Relaxed structures: Si/Ge0.96875Sn0.03125 on Si0.955Ge0.045(001)

Each layer is strained to the substrate's lattice, and an alloy is one quasirandom cell.

Bulk Si, strained in its (001) plane (Si), relaxed in r2SCAN+rVV10:
{"group": "I4_1/amd", "origin": 2, "cell": {"a": 3.848, "c": 5.423}, "sites": [["Si", "4a", 0, 0.25, 0.875]]}

Bulk Ge0.96875Sn0.03125, strained in its (001) plane (Ge0.96875Sn0.03125), relaxed in r2SCAN+rVV10:
{"group": "Pmm2", "cell": {"a": 7.696, "b": 7.696, "c": 11.712}, "sites": [["Ge", "1a", 0, 0, 0.1878], ["Ge", "1a", 0, 0, 0.6862], ["Ge", "1b", 0, 0.5, 0.1875], ["Ge", "1b", 0, 0.5, 0.6874], ["Ge", "1c", 0.5, 0, 0.1875], ["Ge", "1d", 0.5, 0.5, 0.1872], ["Ge", "1d", 0.5, 0.5, 0.6889], ["Ge", "2e", 0.2395, 0, 0.5551], ["Ge", "2e", 0.2497, 0, 0.0628], ["Ge", "2f", 0.2478, 0.5, 0.0643], ["Ge", "2f", 0.2504, 0.5, 0.5631], ["Ge", "2g", 0, 0.2497, 0.8119], ["Ge", "2g", 0, 0.2522, 0.3107], ["Ge", "2h", 0.5, 0.2502, 0.3122], ["Ge", "2h", 0.5, 0.2606, 0.8199], ["Ge", "4i", 0.2472, 0.2518, 0.9396], ["Ge", "4i", 0.2482, 0.2527, 0.4354], ["Sn", "1c", 0.5, 0, 0.6876]]}

A superlattice of the two layers (47 Ge, 48 Si and 1 Sn atoms), relaxed in r2SCAN:
96
Lattice="7.6962 0 0 0 7.6962 0 0 0 33.8354" pbc="T T T"
Si 3.85 0 0.673
Si 7.694 0 0.673
Si 3.853 3.848 0.68
Si 7.692 3.848 0.68
Si 1.924 0 2.023
Si 5.772 0 2.027
Si 1.924 3.848 2.026
Si 5.772 3.848 2.033
Si 1.924 1.923 3.383
Si 5.772 1.923 3.386
Si 1.924 5.773 3.383
Si 5.772 5.773 3.386
Si 0.001 1.924 4.741
Si 3.847 1.924 4.741
Si 0.001 5.773 4.741
Si 3.847 5.773 4.741
Si 0 0 6.097
Si 3.848 0 6.097
Si 0 3.848 6.097
Si 3.848 3.848 6.097
Si 1.924 0 7.453
Si 5.772 0 7.453
Si 1.924 3.848 7.454
Si 5.772 3.848 7.454
Si 1.924 1.924 8.809
Si 5.772 1.924 8.81
Si 1.924 5.773 8.809
Si 5.772 5.772 8.81
Si 0.001 1.923 10.166
Si 3.847 1.923 10.166
Si 0.001 5.773 10.166
Si 3.847 5.773 10.166
Si 0.001 0 11.524
Si 3.847 0 11.524
Si 0.001 3.848 11.52
Si 3.847 3.848 11.52
Si 1.924 0 12.882
Si 5.772 0 12.88
Si 1.924 3.848 12.879
Si 5.772 3.848 12.872
Si 1.924 1.926 14.239
Si 5.772 1.929 14.232
Si 1.924 5.77 14.239
Si 5.772 5.768 14.232
Si 3.852 1.929 15.586
Si 7.692 1.929 15.586
Si 3.852 5.767 15.586
Si 7.692 5.767 15.586
Ge 3.86 0 16.975
Ge 7.685 0 16.975
Ge -0.001 3.848 16.996
Ge 3.849 3.848 16.996
Ge 1.924 0 18.407
Ge 5.772 0 18.455
Ge 1.924 3.848 18.46
Ge 5.772 3.848 18.463
Ge 1.924 1.895 19.882
Ge 5.772 1.921 19.919
Ge 1.924 5.801 19.882
Ge 5.772 5.775 19.919
Ge 0.018 1.899 21.357
Ge 3.83 1.899 21.357
Ge 0.018 5.797 21.357
Ge 3.83 5.797 21.357
Ge 0.084 3.848 22.761
Ge 3.764 3.848 22.761
Ge 3.85 0 22.86
Ge 7.695 0 22.86
Ge 1.924 0 24.32
Ge 5.772 0 24.335
Ge 1.924 3.848 24.303
Sn 5.772 3.848 24.319
Ge 1.924 1.926 25.779
Ge 1.924 5.77 25.779
Ge 5.772 1.841 25.877
Ge 5.772 5.856 25.877
Ge 0.024 1.907 27.282
Ge 3.824 1.907 27.282
Ge 0.024 5.79 27.282
Ge 3.824 5.79 27.282
Ge 0.002 3.848 28.721
Ge 3.846 3.848 28.721
Ge 0.029 0 28.757
Ge 3.819 0 28.757
Ge 1.924 0 30.234
Ge 5.772 0 30.182
Ge 1.924 3.848 30.187
Ge 5.772 3.848 30.18
Ge 5.772 1.924 31.641
Ge 5.772 5.772 31.641
Ge 1.924 1.936 31.661
Ge 1.924 5.761 31.661
Ge 3.853 1.928 33.112
Ge 7.691 1.928 33.112
Ge 3.853 5.768 33.112
Ge 7.691 5.768 33.112
